Relaxed structures from a DFT study of Sb on O's site at the I1 stacking fault on (0001) in ZnO (P63mc)

They can include metastable forms and reference structures, such as a clean host or a free molecule. Learned potentials proposed many of the starting structures, and made any amorphous part.

A guest at one site (O107SbZn108, charge -1), relaxed in r2SCAN:
216
Lattice="9.7068 -5.6042 0 0 11.2085 0 -1.6178 0.934 23.4646" pbc="T T T"
O 4.854 -2.801 1.947
O 6.466 0.002 1.936
O 8.087 2.8 1.947
O 6.472 5.604 1.943
O 1.618 8.404 1.943
O 8.09 -2.807 1.958
O -0.001 0.001 1.952
O 3.239 0.002 1.95
O 1.62 2.8 1.959
O 4.853 2.797 1.95
O 0.004 5.605 1.958
O 3.234 5.604 1.952
Zn 4.859 -0.936 2.576
Zn 8.082 -0.93 2.559
Zn 0.001 1.866 2.585
Zn 3.238 1.866 2.586
Zn 6.475 1.863 2.576
Zn 1.619 4.67 2.585
Zn 4.858 4.671 2.563
Zn 8.084 4.667 2.573
Zn 0 7.479 2.576
Zn 3.236 7.477 2.573
Zn 6.465 7.468 2.576
Zn 1.619 10.269 2.563
O 4.866 -0.941 4.542
O 8.076 -0.927 4.525
O 6.483 1.86 4.542
O 4.865 4.676 4.527
O 8.077 4.663 4.54
O 0.001 7.487 4.542
O 3.236 7.486 4.54
O 6.459 7.464 4.542
O 1.619 10.261 4.527
O -0.002 1.865 4.56
O 3.24 1.865 4.56
O 1.619 4.673 4.56
Zn -0.021 5.616 5.15
Zn 4.853 -2.803 5.199
Zn 8.068 -2.791 5.15
Zn 3.237 -0.024 5.153
Zn 6.47 0 5.201
Zn 1.618 2.801 5.182
Zn 4.875 2.813 5.153
Zn 8.089 2.802 5.199
Zn 3.257 5.617 5.151
Zn 6.473 5.604 5.2
Zn 1.619 8.404 5.2
Zn -0.001 11.184 5.151
O 8.05 -2.775 7.11
O 3.231 -0.048 7.112
O 4.892 2.829 7.112
O -0.044 5.623 7.11
O 3.279 5.623 7.111
O 0.005 11.16 7.111
O 4.853 -2.803 7.163
O 6.461 0.005 7.165
O 1.618 2.801 7.168
O 8.089 2.801 7.163
O 6.481 5.609 7.164
O 1.618 8.394 7.164
Zn -0.064 1.83 7.658
Zn 3.299 1.83 7.66
Zn 1.618 4.743 7.658
Zn 6.471 -3.733 7.813
Zn 4.85 -0.937 7.815
Zn 8.082 -0.931 7.817
Zn 6.472 1.871 7.815
Zn 4.861 4.674 7.817
Zn 8.092 4.667 7.814
Zn -0.004 7.47 7.813
Zn 3.239 7.47 7.814
Zn 1.617 10.265 7.817
O -0.099 1.81 9.604
O 3.335 1.81 9.605
O 1.618 4.785 9.604
O 1.618 -0.935 9.785
O 4.854 -0.935 9.775
O 8.089 -0.935 9.784
O 6.472 1.867 9.775
O 4.854 4.67 9.785
O 8.089 4.669 9.775
O 0 7.472 9.774
O 3.236 7.472 9.775
O 6.471 7.471 9.774
Zn 1.617 2.802 9.877
Zn 4.853 -2.803 10.403
Zn 8.11 -2.81 10.436
Zn 0.005 0.021 10.436
Zn 3.23 0.021 10.437
Zn 6.466 0.002 10.424
Zn 4.832 2.795 10.437
Zn 8.089 2.801 10.403
Zn 0.017 5.588 10.436
Zn 3.219 5.588 10.437
Zn 6.477 5.607 10.424
Zn 1.618 8.399 10.424
Sb 1.619 2.802 12.326
O 4.852 -2.802 12.374
O 7.907 -2.784 12.411
O 3.307 -0.165 12.412
O 6.413 0.033 12.408
O 5.035 2.821 12.412
O 8.089 2.8 12.374
O 6.529 5.637 12.408
O -0.107 5.747 12.411
O 3.343 5.75 12.411
O 1.618 8.338 12.408
O -0.074 11.041 12.411
Zn 8.164 -4.628 13.037
Zn 4.777 0.977 13.037
Zn 1.618 6.449 13.037
Zn 6.358 -1.803 13.059
Zn 7.977 0.996 13.059
Zn 6.584 3.801 13.06
Zn 4.966 6.602 13.059
Zn 0 9.209 13.059
Zn 3.234 9.21 13.059
Zn 1.615 0.525 13.181
Zn -0.356 3.937 13.179
Zn 3.59 3.94 13.179
O 6.446 -1.858 15.044
O 4.854 0.933 15.035
O 8.067 0.949 15.044
O 6.497 3.746 15.045
O 1.618 6.538 15.034
O 8.089 6.537 15.035
O 4.876 6.554 15.044
O -0.003 9.312 15.044
O 3.239 9.312 15.045
O 1.618 0.82 15.162
O -0.098 3.792 15.16
O 3.334 3.792 15.161
Zn 1.618 2.802 15.469
Zn 4.854 -2.803 15.686
Zn 8.039 -2.825 15.695
Zn 3.28 -0.033 15.695
Zn 6.467 0.002 15.664
Zn 4.904 2.779 15.695
Zn 8.09 2.801 15.686
Zn 6.476 5.606 15.664
Zn -0.006 5.658 15.695
Zn 3.242 5.658 15.695
Zn 1.618 8.4 15.664
Zn -0.044 11.175 15.696
O 1.618 2.802 17.537
O 6.473 -0.002 17.647
O 6.47 5.603 17.647
O 1.618 8.407 17.647
O 4.854 -2.803 17.661
O 8.068 -2.813 17.674
O 3.256 -0.013 17.674
O 4.875 2.79 17.674
O 8.09 2.801 17.661
O -0.001 5.626 17.673
O 3.237 5.627 17.674
O -0.02 11.194 17.674
Zn 1.618 0.955 18.19
Zn 0.018 3.725 18.193
Zn 3.217 3.725 18.19
Zn 6.467 -1.861 18.276
Zn 4.862 0.929 18.281
Zn 8.081 0.933 18.276
Zn 6.477 3.743 18.274
Zn 1.618 6.545 18.281
Zn 4.862 6.538 18.276
Zn 8.082 6.534 18.281
Zn 0.004 9.332 18.276
Zn 3.232 9.331 18.274
O 1.617 0.94 20.193
O 0.005 3.733 20.195
O 3.23 3.733 20.193
O 6.474 3.739 20.249
O 3.234 9.335 20.25
O 8.088 -4.67 20.255
O 6.47 -1.865 20.252
O 4.857 0.932 20.256
O 8.086 0.932 20.252
O 1.617 6.538 20.255
O 4.857 6.537 20.252
O 0.002 9.337 20.252
Zn 8.102 -2.794 20.841
Zn 0.014 0.007 20.838
Zn 3.222 0.006 20.834
Zn 1.618 2.802 20.824
Zn 4.841 2.81 20.834
Zn -0.001 5.588 20.841
Zn 3.236 5.588 20.838
Zn 4.854 -2.802 20.86
Zn 6.471 0 20.87
Zn 8.089 2.8 20.86
Zn 6.474 5.605 20.865
Zn 1.619 8.403 20.865
O 4.855 -2.801 22.833
O 8.095 -2.8 22.822
O 0.004 0.003 22.819
O 3.23 0.002 22.813
O 6.473 -0.002 22.843
O 1.617 2.802 22.806
O 4.849 2.806 22.813
O 8.088 2.799 22.833
O 0 5.597 22.822
O 3.234 5.598 22.819
O 6.474 5.604 22.837
O 1.619 8.404 22.837
Zn 3.237 -1.862 23.441
Zn 6.477 -1.874 23.45
Zn -1.613 0.937 23.442
Zn 1.619 0.939 23.442
Zn 4.847 0.937 23.429
Zn 0.005 3.733 23.448
Zn 3.232 3.732 23.442
Zn 6.467 3.732 23.441
Zn -1.611 6.536 23.45
Zn 1.617 6.532 23.442
Zn 4.85 6.536 23.437
Zn 0 9.344 23.437

A guest at one site (O107SbZn108, charge -1), relaxed in r2SCAN:
216
Lattice="9.7068 -5.6042 0 0 11.2085 0 -1.6178 0.934 23.4646" pbc="T T T"
O 6.481 0.002 1.935
O 3.236 5.622 1.936
O -0.009 11.21 1.937
O 8.076 -2.785 1.953
O 3.237 -0.001 1.96
O 1.612 2.813 1.961
O 4.861 2.812 1.96
O 8.102 2.818 1.953
O -0.015 5.618 1.953
O 6.487 5.618 1.953
O 1.62 8.397 1.953
O 4.852 8.398 1.953
Zn 6.472 -3.729 2.61
Zn 4.873 -0.94 2.562
Zn 8.087 -0.925 2.613
Zn -0.02 1.865 2.561
Zn 3.237 1.875 2.57
Zn 6.492 1.865 2.562
Zn 1.616 4.7 2.561
Zn 4.856 4.699 2.56
Zn 8.092 4.678 2.613
Zn 0.001 7.479 2.61
Zn 3.236 7.477 2.613
Zn 1.6 10.269 2.56
O 4.893 -0.948 4.522
O -0.038 1.852 4.52
O 3.236 1.875 4.548
O 6.51 1.852 4.521
O 1.619 4.722 4.52
O 4.853 4.722 4.52
O 1.58 10.26 4.52
O 6.472 -3.729 4.574
O 8.089 -0.926 4.578
O 8.09 4.678 4.578
O 0.001 7.48 4.574
O 3.236 7.479 4.578
Zn 3.236 -0.052 5.066
Zn 1.567 2.839 5.064
Zn 4.905 2.839 5.065
Zn 4.855 -2.795 5.221
Zn 8.089 -2.795 5.221
Zn 0.006 0.01 5.231
Zn 6.467 0.01 5.232
Zn 8.091 2.809 5.221
Zn 0.001 5.612 5.221
Zn 3.236 5.606 5.23
Zn 6.472 5.612 5.221
Zn 1.618 8.413 5.221
O 3.236 -0.09 7.007
O 1.533 2.858 7.006
O 4.939 2.858 7.006
O 8.082 -2.781 7.183
O 0.036 0.028 7.2
O 6.436 0.028 7.202
O 8.097 2.824 7.184
O -0.015 5.61 7.184
O 3.236 5.57 7.201
O 6.487 5.61 7.183
O 1.627 8.401 7.183
O 4.845 8.401 7.184
Zn 3.236 1.876 7.357
Zn 6.472 -3.729 7.81
Zn 1.662 -0.925 7.844
Zn 4.81 -0.925 7.844
Zn 8.062 -0.911 7.821
Zn 0.024 1.912 7.844
Zn 6.448 1.912 7.845
Zn 1.599 4.639 7.844
Zn 4.874 4.639 7.844
Zn 8.117 4.693 7.821
Zn 3.236 7.448 7.821
Zn 0.001 7.479 7.81
O 6.471 -3.728 9.778
O 4.902 -1.102 9.815
O 8.008 -0.88 9.798
O -0.179 1.921 9.814
Sb 3.237 1.875 9.809
O 6.651 1.922 9.814
O 8.171 4.724 9.798
O 1.49 4.806 9.814
O 4.984 4.809 9.814
O 3.236 7.386 9.797
O 0.001 7.478 9.778
O 1.569 10.104 9.814
Zn 0.102 0.066 10.409
Zn 6.37 0.067 10.41
Zn 3.237 5.494 10.41
Zn 7.969 -2.711 10.457
Zn 8.21 2.893 10.457
Zn -0.13 5.672 10.457
Zn 6.605 5.674 10.457
Zn 1.631 8.268 10.457
Zn 4.841 8.27 10.457
Zn 3.234 -0.411 10.634
Zn 1.255 3.017 10.633
Zn 5.217 3.019 10.632
O 8.042 -2.758 12.447
O 0.031 0.025 12.416
O 6.442 0.024 12.416
O 8.138 2.846 12.448
O -0.055 5.634 12.447
O 3.236 5.577 12.416
O 6.528 5.635 12.447
O 1.627 8.354 12.448
O 4.846 8.354 12.448
O 3.236 -0.126 12.619
O 1.503 2.876 12.618
O 4.97 2.876 12.619
Zn 1.65 0.959 13.041
Zn 4.823 0.96 13.041
Zn 3.236 3.707 13.041
Zn 8.142 -4.624 13.051
Zn 6.413 -1.836 13.051
Zn 8.038 0.98 13.051
Zn 1.611 6.481 13.051
Zn 4.862 6.481 13.051
Zn 0.061 9.373 13.051
Zn -0.114 3.81 13.163
Zn 6.588 3.81 13.163
Zn 3.236 9.214 13.164
O 8.102 -4.651 15.039
O 6.456 -1.857 15.039
O 1.619 0.942 15.047
O 4.853 0.942 15.046
O 8.078 0.953 15.039
O 3.236 3.742 15.046
O 1.614 6.528 15.039
O 4.859 6.528 15.039
O 0.018 9.352 15.039
O -0.037 3.765 15.124
O 6.51 3.766 15.124
O 3.236 9.303 15.125
Zn 3.236 -0.001 15.634
Zn 1.611 2.814 15.636
Zn 4.861 2.814 15.634
Zn 8.058 -2.796 15.684
Zn 0.01 0.013 15.657
Zn 6.462 0.013 15.656
Zn 8.122 2.808 15.681
Zn -0.014 5.639 15.684
Zn 3.236 5.6 15.657
Zn 6.488 5.64 15.683
Zn 1.602 8.385 15.684
Zn 4.871 8.386 15.682
O 0 0.007 17.639
O 3.236 0.005 17.629
O 6.473 0.007 17.639
O 1.616 2.811 17.631
O 4.855 2.811 17.628
O 3.236 5.612 17.639
O 4.861 -2.803 17.656
O 8.081 -2.797 17.659
O 8.1 2.807 17.656
O -0.002 5.619 17.659
O 6.477 5.621 17.659
O 1.612 8.404 17.659
Zn 3.237 -1.859 18.241
Zn 1.623 0.944 18.243
Zn 4.848 0.944 18.241
Zn 0.002 3.742 18.248
Zn 3.236 3.737 18.243
Zn 6.471 3.742 18.241
Zn 8.098 -4.663 18.272
Zn 6.469 -1.855 18.268
Zn 8.083 0.941 18.268
Zn 1.622 6.538 18.272
Zn 4.85 6.539 18.267
Zn 0.004 9.354 18.268
O 8.094 -4.662 20.245
O 3.237 -1.86 20.222
O 6.471 -1.86 20.24
O 1.619 0.943 20.225
O 4.852 0.942 20.222
O 8.088 0.941 20.24
O 0.001 3.743 20.23
O 3.235 3.741 20.225
O 6.471 3.741 20.222
O 1.62 6.541 20.245
O 4.851 6.543 20.24
O 0.001 9.351 20.24
Zn 4.85 -2.795 20.85
Zn 3.236 0.006 20.845
Zn 6.467 0.01 20.848
Zn 4.855 2.81 20.845
Zn 8.088 2.812 20.85
Zn 6.472 5.607 20.845
Zn 1.622 8.415 20.845
Zn 8.091 -2.791 20.855
Zn 0.008 0.009 20.858
Zn 1.619 2.809 20.85
Zn -0.003 5.608 20.855
Zn 3.238 5.604 20.858
O 4.853 -2.795 22.821
O 8.088 -2.792 22.829
O 0.004 0.004 22.83
O 3.235 0.004 22.82
O 6.473 0.006 22.817
O 1.619 2.809 22.827
O 4.856 2.811 22.82
O 8.089 2.81 22.821
O -0.003 5.611 22.829
O 3.24 5.61 22.83
O 6.469 5.608 22.815
O 1.62 8.417 22.815
Zn 8.084 -4.666 23.436
Zn 4.857 0.939 23.435
Zn 1.618 6.551 23.436
Zn 3.236 -1.866 23.451
Zn 6.465 -1.857 23.451
Zn 1.621 0.939 23.451
Zn 8.083 0.944 23.451
Zn 0 3.744 23.453
Zn 3.24 3.742 23.451
Zn 6.476 3.746 23.451
Zn 4.861 6.548 23.451
Zn 0.002 9.34 23.451

A guest at one site (O107SbZn108, charge -1), relaxed in r2SCAN:
216
Lattice="9.7068 -5.6042 0 0 11.2085 0 -1.6178 0.934 23.4646" pbc="T T T"
Zn 8.096 -2.797 0.003
Zn 8.094 2.808 0.003
Zn 3.241 5.612 0.003
O 4.86 -2.791 1.949
O 3.243 0.005 1.941
O 6.473 0.003 1.948
O 4.855 2.806 1.949
O 1.623 8.417 1.949
O 8.095 -2.796 1.974
O 0.008 0.003 1.958
O 1.627 2.808 1.958
O 8.095 2.809 1.973
O 0.007 5.611 1.968
O 3.241 5.61 1.973
O 6.478 5.61 1.968
Zn 6.471 -3.728 2.577
Zn 1.629 -0.927 2.574
Zn 4.858 -0.927 2.576
Zn 8.091 -0.924 2.577
Zn 0.009 1.872 2.575
Zn 3.244 1.87 2.574
Zn 6.472 1.871 2.568
Zn 1.623 4.674 2.585
Zn 4.86 4.671 2.577
Zn 8.096 4.678 2.585
Zn 0.011 7.481 2.577
Zn 3.242 7.485 2.568
O 6.476 -3.731 4.546
O 1.626 -0.931 4.548
O 4.865 -0.931 4.549
O 8.095 -0.926 4.546
O 3.245 1.874 4.548
O 6.475 1.872 4.54
O 4.858 4.675 4.546
O 0.007 7.481 4.546
O 3.243 7.482 4.54
O 0.004 1.875 4.55
O 1.624 4.684 4.558
O 8.089 4.673 4.558
Zn 4.859 -2.802 5.178
Zn 8.088 -2.792 5.172
Zn 0.004 0.004 5.164
Zn 3.247 0.004 5.164
Zn 6.483 0.01 5.177
Zn 1.625 2.812 5.163
Zn 4.867 2.811 5.175
Zn 8.092 2.799 5.175
Zn -0.001 5.616 5.178
Zn 3.249 5.618 5.174
Zn 6.469 5.614 5.178
Zn 1.625 8.405 5.175
O 8.078 -2.786 7.14
O 3.252 0 7.133
O 6.493 0.014 7.143
O 1.624 2.819 7.134
O 4.876 2.817 7.141
O 8.092 2.789 7.141
O -0.01 5.621 7.144
O 3.257 5.622 7.141
O 6.46 5.618 7.144
O 1.624 8.393 7.141
O 4.86 8.395 7.143
O -0.003 11.209 7.134
Zn 4.883 -0.942 7.741
Zn -0.006 1.881 7.734
Zn 3.253 1.881 7.735
Zn 1.624 4.705 7.738
Zn 8.07 4.662 7.738
Zn 1.624 10.267 7.736
Zn 6.478 -3.732 7.807
Zn 8.097 -0.928 7.807
Zn 6.476 1.872 7.808
Zn 4.856 4.677 7.807
Zn 0.004 7.481 7.807
Zn 3.243 7.48 7.809
O 4.918 -0.962 9.696
O 1.623 -0.936 9.697
O -0.002 1.878 9.695
O 3.248 1.878 9.696
O 8.035 4.642 9.694
O 1.623 4.745 9.694
O 6.493 -3.742 9.774
O 8.113 -0.936 9.774
O 6.461 1.862 9.774
O 4.84 4.668 9.773
O 0.003 7.498 9.774
O 3.243 7.498 9.775
Zn 3.289 -0.021 10.24
Zn 1.623 2.863 10.238
Zn -0.043 11.187 10.238
Zn 4.875 -2.796 10.417
Zn 8.114 -2.808 10.428
Zn 6.485 -0.008 10.417
Zn 4.839 2.797 10.428
Zn 8.078 2.808 10.416
Zn 0.014 5.625 10.416
Zn 3.233 5.624 10.416
Zn 6.468 5.596 10.415
Zn 1.623 8.435 10.429
O 3.323 -0.042 12.185
O 1.623 2.904 12.183
O -0.079 11.166 12.183
O 4.88 -2.792 12.384
O 8.131 -2.818 12.402
O 6.483 -0.015 12.384
O 4.821 2.787 12.402
O 8.072 2.812 12.384
O 0.02 5.627 12.383
O 3.226 5.626 12.384
O 6.469 5.589 12.383
O 1.623 8.455 12.403
Zn 1.621 0.94 12.532
Zn 6.509 -1.881 13.033
Zn 3.261 -1.82 13.037
Zn 4.832 0.901 13.037
Zn 8.094 0.94 13.005
Zn 0.051 3.739 13.036
Zn 3.194 3.738 13.036
Zn 6.443 3.723 13.033
Zn 4.858 6.544 13.005
Zn 8.12 6.505 13.036
Zn 1.623 6.582 13.033
Zn -0.016 9.388 13.037
O 6.55 -1.905 15.012
Sb 1.622 0.939 14.971
O 5.036 0.902 15.008
O 8.095 0.939 14.973
O 6.403 3.699 15.012
O -0.049 3.912 15.008
O 3.297 3.915 15.007
O 4.858 6.546 14.973
O 7.916 6.506 15.007
O 1.623 6.629 15.012
O -0.117 9.211 15.007
O 3.361 9.215 15.009
Zn 8.191 -2.853 15.62
Zn 4.761 2.752 15.619
Zn 1.622 8.524 15.62
Zn 4.978 -2.859 15.656
Zn 6.593 -0.066 15.657
Zn 7.974 2.743 15.656
Zn 6.36 5.538 15.656
Zn 0.01 5.744 15.656
Zn 3.237 5.747 15.657
Zn 3.601 -0.199 15.812
Zn 1.625 3.222 15.811
Zn -0.354 11.007 15.81
O 4.882 -2.813 17.642
O 8.098 -2.798 17.623
O 6.502 -0.006 17.642
O 4.855 2.806 17.623
O 8.072 2.791 17.642
O 0.002 5.637 17.642
O 3.244 5.637 17.642
O 6.451 5.599 17.642
O 1.623 8.416 17.624
O 3.34 -0.052 17.785
O 1.623 2.923 17.784
O -0.095 11.156 17.784
Zn 1.622 0.939 18.089
Zn 8.038 -4.638 18.3
Zn 6.486 -1.868 18.258
Zn 8.095 0.939 18.283
Zn 4.915 0.966 18.3
Zn 6.468 3.737 18.257
Zn -0.045 3.777 18.3
Zn 3.291 3.777 18.3
Zn 4.859 6.544 18.283
Zn 1.623 6.554 18.257
Zn -0.001 9.285 18.3
Zn 3.247 9.284 18.299
O 1.623 0.94 20.149
O 6.477 -1.863 20.241
O 6.477 3.742 20.24
O 1.623 6.544 20.241
O 8.071 -4.652 20.277
O 8.095 0.94 20.258
O 4.883 0.952 20.277
O -0.017 3.756 20.277
O 3.262 3.756 20.277
O 4.859 6.544 20.258
O 0.004 9.32 20.277
O 3.243 9.32 20.277
Zn 0.02 0.015 20.793
Zn 3.226 0.015 20.791
Zn 1.623 2.79 20.793
Zn 4.871 -2.798 20.873
Zn 8.087 -2.792 20.886
Zn 6.484 -0.004 20.873
Zn 4.868 2.813 20.882
Zn 8.083 2.807 20.873
Zn 0.01 5.62 20.874
Zn 3.236 5.621 20.873
Zn 6.47 5.601 20.874
Zn 1.623 8.402 20.882
O 4.865 -2.797 22.849
O 0.009 0.009 22.796
O 3.237 0.009 22.793
O 6.481 0.001 22.849
O 1.622 2.804 22.796
O 8.089 2.807 22.849
O 0.008 5.614 22.849
O 3.239 5.616 22.849
O 6.475 5.607 22.849
O 8.094 -2.796 22.859
O 4.862 2.81 22.855
O 1.624 8.41 22.855
Zn 3.243 -1.848 23.434
Zn -1.601 0.931 23.441
Zn 1.624 0.94 23.422
Zn 4.848 0.931 23.434
Zn 0.019 3.737 23.441
Zn 3.228 3.737 23.434
Zn 0.004 9.361 23.434
Zn -1.611 6.544 23.46
Zn 4.86 6.544 23.46

A guest at one site (O107SbZn108, charge -1), relaxed in r2SCAN:
216
Lattice="9.7068 -5.6042 0 0 11.2085 0 -1.6178 0.934 23.4646" pbc="T T T"
O 8.045 -2.776 1.893
O 3.235 -0.051 1.895
O 1.618 2.802 1.932
O 4.897 2.828 1.895
O -0.045 5.629 1.893
O 3.281 5.629 1.894
O 0.001 11.157 1.894
O 4.854 -2.802 1.955
O 6.469 0.002 1.957
O 8.089 2.802 1.955
O 6.474 5.606 1.955
O 1.618 8.403 1.956
Zn -0.061 1.833 2.425
Zn 3.297 1.833 2.427
Zn 1.618 4.741 2.424
Zn 6.47 -3.736 2.603
Zn 1.618 -0.933 2.609
Zn 4.854 -0.935 2.604
Zn 8.091 -0.935 2.609
Zn 6.473 1.869 2.604
Zn 4.852 4.67 2.609
Zn 8.089 4.669 2.604
Zn -0.001 7.473 2.603
Zn 3.237 7.473 2.604
O -0.094 1.813 4.365
O 3.33 1.814 4.366
O 1.618 4.779 4.365
O 8.12 -0.952 4.577
O 1.618 -0.898 4.578
O 4.869 -0.932 4.566
O 6.478 1.853 4.566
O 4.823 4.652 4.578
O 8.074 4.672 4.566
O 0.01 7.485 4.566
O 3.226 7.485 4.566
O 6.465 7.458 4.566
Zn 1.617 2.803 4.659
Zn 4.854 -2.802 5.19
Zn 8.117 -2.836 5.22
Zn -0.015 0.041 5.22
Zn 3.251 0.041 5.22
Zn 6.497 -0.015 5.21
Zn 4.827 2.768 5.22
Zn 8.089 2.802 5.19
Zn 0.043 5.597 5.219
Zn 3.193 5.597 5.219
Zn 6.446 5.59 5.21
Zn 1.618 8.436 5.21
Sb 1.617 2.802 7.107
O 4.853 -2.802 7.157
O 7.912 -2.838 7.189
O 3.352 -0.133 7.19
O 6.541 -0.041 7.191
O 5.03 2.767 7.19
O 8.09 2.8 7.157
O 6.401 5.563 7.191
O -0.057 5.771 7.19
O 3.295 5.775 7.189
O 1.618 8.487 7.19
O -0.119 11.072 7.19
Zn 4.97 -0.996 7.838
Zn 8.181 -0.989 7.803
Zn 1.617 -0.828 7.803
Zn 6.585 1.797 7.839
Zn 4.761 4.616 7.803
Zn 7.971 4.606 7.838
Zn 6.357 7.401 7.838
Zn 0.005 7.604 7.838
Zn 3.231 7.606 7.838
Zn -0.349 1.666 7.979
Zn 3.585 1.668 7.981
Zn 1.62 5.073 7.981
O 4.875 -0.951 9.823
O 1.617 -0.929 9.807
O 8.094 -0.938 9.806
O 6.496 1.856 9.823
O 4.848 4.666 9.807
O 8.066 4.653 9.823
O -0.003 7.498 9.823
O 3.238 7.499 9.823
O 6.446 7.46 9.823
O -0.096 1.812 9.949
O 3.33 1.813 9.95
O 1.618 4.779 9.949
Zn 1.617 2.801 10.272
Zn 6.481 -0.007 10.438
Zn 6.461 5.598 10.438
Zn 1.617 8.417 10.438
Zn 4.853 -2.803 10.466
Zn 8.037 -2.782 10.479
Zn 3.243 -0.056 10.479
Zn 4.905 2.823 10.48
Zn 8.089 2.801 10.466
Zn -0.044 5.637 10.48
Zn 3.28 5.637 10.48
Zn -0.008 11.152 10.479
O 1.617 2.802 12.344
O 4.854 -2.803 12.447
O 6.462 0.005 12.427
O 8.089 2.801 12.447
O 6.48 5.61 12.427
O 1.617 8.394 12.427
O 8.068 -2.788 12.462
O 3.233 -0.025 12.462
O 4.873 2.816 12.463
O -0.023 5.614 12.462
O 3.258 5.614 12.462
O 0.001 11.183 12.462
Zn 8.1 -4.664 13.039
Zn 4.843 0.939 13.039
Zn 1.617 0.959 13.007
Zn 0.021 3.723 13.01
Zn 3.213 3.723 13.008
Zn 1.617 6.524 13.039
Zn 6.459 -1.852 13.066
Zn 8.068 0.935 13.066
Zn 6.484 3.753 13.064
Zn 4.874 6.54 13.066
Zn 0.008 9.321 13.066
Zn 3.227 9.32 13.064
O 8.092 -4.668 15.022
O 6.468 -1.863 15.041
O 1.617 0.941 14.999
O 4.852 0.934 15.022
O 8.082 0.933 15.041
O 0.005 3.733 15.001
O 3.228 3.732 14.999
O 6.476 3.742 15.038
O 1.616 6.533 15.022
O 4.86 6.538 15.041
O 0.002 9.334 15.041
O 3.233 9.333 15.038
Zn 4.854 -2.802 15.649
Zn 8.096 -2.797 15.629
Zn 0.007 0.004 15.626
Zn 3.227 0.003 15.621
Zn 1.617 2.802 15.631
Zn 4.846 2.807 15.621
Zn 8.088 2.801 15.649
Zn -0.001 5.594 15.629
Zn 3.235 5.595 15.626
Zn 6.481 5.609 15.647
Zn 1.618 8.394 15.647
Zn 6.462 0.004 15.652
O 4.854 -2.801 17.621
O 8.093 -2.8 17.609
O 0.002 0.003 17.606
O 3.231 0.001 17.6
O 6.471 0 17.625
O 1.616 2.803 17.608
O 4.85 2.805 17.6
O 8.088 2.8 17.621
O 0 5.6 17.609
O 3.234 5.6 17.606
O 6.475 5.605 17.619
O 1.619 8.402 17.619
Zn 8.093 -4.668 18.231
Zn 3.235 -1.864 18.228
Zn 6.475 -1.871 18.235
Zn 1.619 0.935 18.23
Zn 4.846 0.938 18.22
Zn 8.093 0.932 18.235
Zn 0.001 3.735 18.236
Zn 3.235 3.734 18.23
Zn 6.467 3.734 18.228
Zn 1.617 6.533 18.232
Zn 4.852 6.536 18.223
Zn 0.001 9.343 18.223
O 8.087 -4.67 20.205
O 3.235 -1.866 20.198
O 6.47 -1.872 20.208
O 1.622 0.934 20.202
O 4.848 0.937 20.189
O 8.092 0.937 20.208
O 0.001 3.736 20.212
O 3.238 3.733 20.203
O 6.47 3.735 20.198
O 1.616 6.54 20.205
O 4.855 6.539 20.192
O 0 9.338 20.192
Zn 8.087 -2.804 20.834
Zn 3.242 -0.003 20.83
Zn 6.464 0.004 20.811
Zn 1.621 2.8 20.832
Zn 4.859 2.798 20.83
Zn 8.089 2.81 20.828
Zn 0.001 5.607 20.834
Zn 3.241 5.606 20.814
Zn 6.465 5.601 20.827
Zn 1.617 8.413 20.827
Zn 4.846 8.402 20.828
Zn 0.001 11.203 20.814
O 8.083 -2.806 22.807
O 3.252 -0.007 22.795
O 6.46 0.007 22.775
O 1.625 2.798 22.806
O 4.868 2.792 22.795
O 8.09 2.821 22.794
O 0.001 5.612 22.808
O 3.247 5.61 22.777
O 6.456 5.596 22.793
O 1.617 8.424 22.793
O 4.838 8.396 22.794
O 0.001 11.196 22.777
Zn 6.447 -1.856 23.399
Zn 1.62 0.908 23.401
Zn 8.067 0.949 23.399
Zn 0.001 3.736 23.414
Zn 3.259 3.747 23.401
Zn 8.087 6.512 23.4
Zn 1.64 6.554 23.4
Zn 3.236 -1.868 23.456
Zn 4.855 0.933 23.457
Zn 6.472 3.737 23.456
Zn 4.853 6.538 23.456
Zn 0.001 9.342 23.456
